Relaxed structures from a DFT study of the bcc Mo(110) / 7.1 Si atoms per nm² / bcc Mo(110) junction

They can include metastable forms and reference structures, such as a clean host or a free molecule. Learned potentials proposed many of the starting structures, and made any amorphous part.

One of the parted halves (Mo46Si2), relaxed in r2SCAN with the first 16 atoms held:
48
Lattice="7.7178 0 0 2.5726 7.2764 0 0 0 36" pbc="T T F"
Mo 7.678 0.052 26.388
Mo 5.105 0.961 26.388
Mo 2.533 1.871 26.388
Mo 7.678 2.78 26.388
Mo 5.105 3.69 26.388
Mo 2.533 4.6 26.388
Mo 7.678 5.509 26.388
Mo 5.105 6.419 26.388
Mo 3.819 0.052 28.616
Mo 1.247 0.961 28.616
Mo 6.392 1.871 28.616
Mo 3.819 2.78 28.616
Mo 8.964 3.69 28.616
Mo 6.392 4.6 28.616
Mo 3.819 5.509 28.616
Mo 8.964 6.419 28.616
Si 7.681 0.054 17.559
Mo 5.129 0.976 17.618
Mo 2.534 1.872 17.569
Mo 7.656 2.767 17.617
Si 5.106 3.689 17.56
Mo 2.556 4.616 17.618
Mo 7.677 5.51 17.567
Mo 5.085 6.404 17.617
Mo 3.819 0.052 19.684
Mo 1.264 0.976 19.711
Mo 6.392 1.872 19.667
Mo 3.803 2.767 19.712
Mo 8.965 3.691 19.683
Mo 6.409 4.614 19.711
Mo 3.819 5.51 19.667
Mo 8.948 6.406 19.711
Mo 7.678 0.052 21.924
Mo 5.102 0.959 21.936
Mo 2.533 1.871 21.93
Mo 7.682 2.783 21.936
Mo 5.106 3.691 21.923
Mo 2.529 4.597 21.936
Mo 7.678 5.51 21.93
Mo 5.109 6.422 21.936
Mo 3.819 0.052 24.151
Mo 1.245 0.96 24.17
Mo 6.391 1.871 24.16
Mo 3.822 2.783 24.171
Mo 8.964 3.69 24.151
Mo 6.39 4.599 24.171
Mo 3.819 5.509 24.159
Mo 8.968 6.421 24.171
